Relaxed point defects in Sb16Se21S3 (P-1)

Each is one defect in a periodic cell, named by the atoms that it adds and removes. Nearby atoms may have rearranged, and its site needn't be the most stable one. Unless it was free, the lattice is the bulk crystal's, which may come from another functional.

Sr in place of one Sb atom (S6Sb31Se42Sr, charge -1), relaxed in r2SCAN+rVV10:
80
Lattice="14.0461 -0.0598 -0.0015 -5.0119 13.1232 -0.0068 4.5357 6.5214 11.9805" pbc="T T T"
Sb 10.226 1.281 0.398
Sb 0.742 7.958 0.431
Sb 3.093 11.139 0.359
S 2.766 1.705 0.559
Se 5.228 4.823 0.591
Se 9.762 11.363 0.621
Se 7.495 8.072 0.651
Se 10.167 3.594 1.5
Se -1.459 7.219 1.555
Se 0.877 10.371 1.563
Se 3.01 13.494 1.577
Sb 2.341 4.286 1.75
Sb 4.72 7.554 1.745
Sb 7.069 10.824 1.71
Sb 14.216 1.127 1.767
Se 13.867 3.686 2.522
Se 2.095 6.987 2.536
Se 4.42 10.23 2.492
Se 6.62 13.495 2.496
Se 5.735 2.049 3.489
Se 8.019 5.337 3.502
Se -1.51 11.905 3.502
S 10.312 8.569 3.649
Sb 8.376 2.711 4.192
Sb 1.108 12.488 4.242
Sb 10.711 5.953 4.298
Sb 12.82 9.13 4.26
Se 4.46 5.316 4.486
Se 6.756 8.609 4.473
Se 9.028 11.866 4.47
Se -2.785 15.203 4.463
Se 11.093 3.231 5.334
Se 1.565 9.763 5.336
Se 3.864 13.017 5.34
S 13.193 6.554 5.428
Sb 6.721 6.209 5.655
Sb 9.034 9.438 5.654
Sb 11.244 12.743 5.656
Sb -0.531 16.043 5.658
Sb 14.16 3.519 6.302
Sb 6.845 13.371 6.343
Sb 2.349 6.821 6.358
Sb 4.549 10.147 6.393
S 0.371 13.042 6.539
Se 9.734 6.533 6.637
Se 2.505 16.358 6.62
Se 12.023 9.82 6.664
Se 9.123 14.27 7.503
Se 16.383 4.365 7.561
Se 4.545 7.701 7.554
Se 6.816 10.993 7.562
Sb 2.879 13.668 7.649
Sb 12.453 7.095 7.731
Sb 0.701 10.436 7.688
Sb 5.24 16.899 7.743
S 3.238 11.029 8.395
Se 15.07 7.689 8.483
Se 5.555 14.262 8.494
Se 7.852 17.535 8.465
Se 11.481 12.586 9.435
Se 6.926 6.091 9.472
Se 9.163 9.294 9.453
Se -0.287 15.909 9.451
Sb 8.918 11.981 10.198
Sb -0.695 18.501 10.242
Sb 6.513 8.761 10.279
Se 14.948 12.607 10.338
Sb 11.128 15.276 10.281
Se 10.508 6.014 10.406
Se 12.68 9.244 10.424
Se 3.247 15.957 10.434
Se 3.833 8.154 11.333
Se 6.145 11.492 11.323
Se 8.449 14.69 11.341
S 10.822 17.837 11.417
Sb 10.443 8.425 11.601
Sb 12.75 11.66 11.635
Sb 3.229 18.348 11.59
Sb 15.06 14.986 11.66
Sr 3.109 11.126 11.803

Sr in place of one Sb atom (S6Sb31Se42Sr, charge +1), relaxed in r2SCAN+rVV10:
80
Lattice="14.0461 -0.0598 -0.0015 -5.0119 13.1232 -0.0068 4.5357 6.5214 11.9805" pbc="T T T"
Sb 10.445 1.115 0.384
Sb 0.749 7.997 0.384
Sb 3.102 11.172 0.355
S 2.873 1.694 0.535
Se 7.449 8.036 0.624
Se 5.09 4.879 0.662
Se 9.761 11.43 0.655
Se -1.443 7.19 1.49
Sb 2.629 4.356 1.587
Se 0.895 10.385 1.566
Se 3.133 13.545 1.587
Sb 14.151 1.03 1.722
Se 10.756 3.526 1.655
Sb 7.106 10.693 1.721
Sb 4.669 7.675 1.778
Se 13.007 3.485 2.5
Se 2.095 6.974 2.488
Se 4.424 10.284 2.508
Se 6.676 13.306 2.511
Se 8.043 5.296 3.435
Se 5.728 2.023 3.479
Se -1.504 11.905 3.485
S 10.317 8.558 3.635
Sb 1.11 12.468 4.241
Sb 8.339 2.664 4.253
Sb 10.696 5.945 4.336
Sb 12.814 9.134 4.262
Se -2.886 15.248 4.339
Se 4.411 5.317 4.421
Se 6.754 8.613 4.46
Se 9.012 11.869 4.468
Se 1.57 9.748 5.339
Se 11.043 3.241 5.43
Se 3.859 13.023 5.35
S 13.18 6.562 5.458
Sb 6.716 6.187 5.56
Sb 9.054 9.42 5.644
Sb 11.211 12.805 5.583
Sb -0.643 16.06 5.584
Sb 14.096 3.544 6.356
Sb 2.311 6.834 6.377
Sb 4.562 10.118 6.422
Sb 6.834 13.373 6.393
S 0.375 13.023 6.536
Se 2.447 16.347 6.639
Se 9.686 6.545 6.65
Se 12.013 9.849 6.657
Se 4.554 7.666 7.541
Se 9.123 14.275 7.525
Se 16.359 4.356 7.553
Se 6.835 10.982 7.585
Sb 2.844 13.678 7.637
Sb 12.432 7.119 7.746
Sb 0.681 10.446 7.67
Sb 5.191 16.912 7.812
S 3.23 11.023 8.394
Se 15.05 7.688 8.497
Se 5.526 14.27 8.521
Se 7.811 17.556 8.511
Se 6.985 6.062 9.481
Se 9.271 9.334 9.494
Se 11.429 12.558 9.465
Se -0.281 15.928 9.493
Sb 6.658 8.703 10.239
Sb 8.834 12.01 10.166
Sb -0.638 18.515 10.216
Se 14.907 12.654 10.332
Sb 11.107 15.361 10.275
Se 10.533 6.065 10.464
Se 3.238 15.986 10.461
Se 12.858 9.265 10.588
Se 3.857 8.161 11.297
Se 6.176 11.489 11.272
Se 8.433 14.745 11.333
S 10.836 17.827 11.436
Sr 3.209 11.205 11.544
Sb 12.741 11.778 11.563
Sb 10.549 8.428 11.685
Sb 15.114 15.006 11.728
Sb 3.261 18.377 11.666

Sr in place of one Sb atom (S6Sb31Se42Sr, atomic moments summing to 0.7 μB), relaxed in r2SCAN+rVV10:
80
Lattice="14.0461 -0.0598 -0.0015 -5.0119 13.1232 -0.0068 4.5357 6.5214 11.9805" pbc="T T T"
Sb 3.079 11.15 0.346
Sb 10.213 1.285 0.374
Sb 0.736 7.971 0.402
S 2.767 1.707 0.561
Se 5.232 4.828 0.62
Se 9.76 11.356 0.645
Se 7.502 8.064 0.692
Se 10.2 3.6 1.496
Se -1.452 7.191 1.546
Se 0.878 10.365 1.571
Se 3.015 13.495 1.586
Sb 14.209 1.118 1.733
Sb 2.351 4.299 1.707
Sb 4.698 7.574 1.729
Sb 7.054 10.833 1.708
Se 13.87 3.689 2.493
Se 2.082 6.982 2.52
Se 4.41 10.237 2.484
Se 6.62 13.503 2.484
Se 5.728 2.046 3.489
Se 8.016 5.333 3.502
Se -1.509 11.911 3.507
S 10.311 8.576 3.64
Sb 8.363 2.71 4.209
Sb 10.705 5.963 4.308
Sb 12.811 9.137 4.274
Sb 1.102 12.497 4.257
Se 4.449 5.318 4.478
Se 6.75 8.611 4.463
Se 9.021 11.876 4.465
Se -2.796 15.211 4.452
Se 11.085 3.235 5.326
Se 1.568 9.758 5.332
Se 3.87 13.015 5.336
S 13.19 6.561 5.422
Sb 6.712 6.211 5.65
Sb 9.03 9.441 5.646
Sb 11.236 12.753 5.654
Sb -0.542 16.046 5.655
Sb 14.169 3.513 6.311
Sb 6.861 13.365 6.347
Sb 2.358 6.813 6.365
Sb 4.556 10.141 6.394
S 0.365 13.043 6.548
Se 9.719 6.538 6.641
Se 2.5 16.358 6.63
Se 12.023 9.831 6.672
Se 9.132 14.269 7.515
Se 16.389 4.357 7.573
Se 4.554 7.694 7.556
Se 6.827 10.989 7.565
Sb 2.887 13.662 7.642
Sb 12.447 7.093 7.722
Sb 0.706 10.432 7.68
Sb 5.244 16.904 7.736
S 3.245 11.025 8.394
Se 15.064 7.687 8.475
Se 5.554 14.264 8.485
Se 7.853 17.54 8.466
Se 6.93 6.083 9.489
Se 9.175 9.294 9.471
Se 11.489 12.578 9.47
Se -0.286 15.903 9.49
Sb 8.925 11.976 10.214
Sb 6.524 8.756 10.272
Se 14.933 12.616 10.338
Sb 11.133 15.268 10.314
Sb -0.696 18.501 10.259
Se 10.511 6.014 10.418
Se 12.683 9.241 10.428
Se 3.245 15.956 10.438
Se 3.827 8.153 11.305
Se 6.142 11.5 11.292
Se 8.436 14.701 11.319
S 10.817 17.833 11.406
Sb 10.452 8.415 11.624
Sb 3.237 18.345 11.611
Sr 3.12 11.119 11.741
Sb 12.773 11.64 11.654
Sb 15.083 14.968 11.679
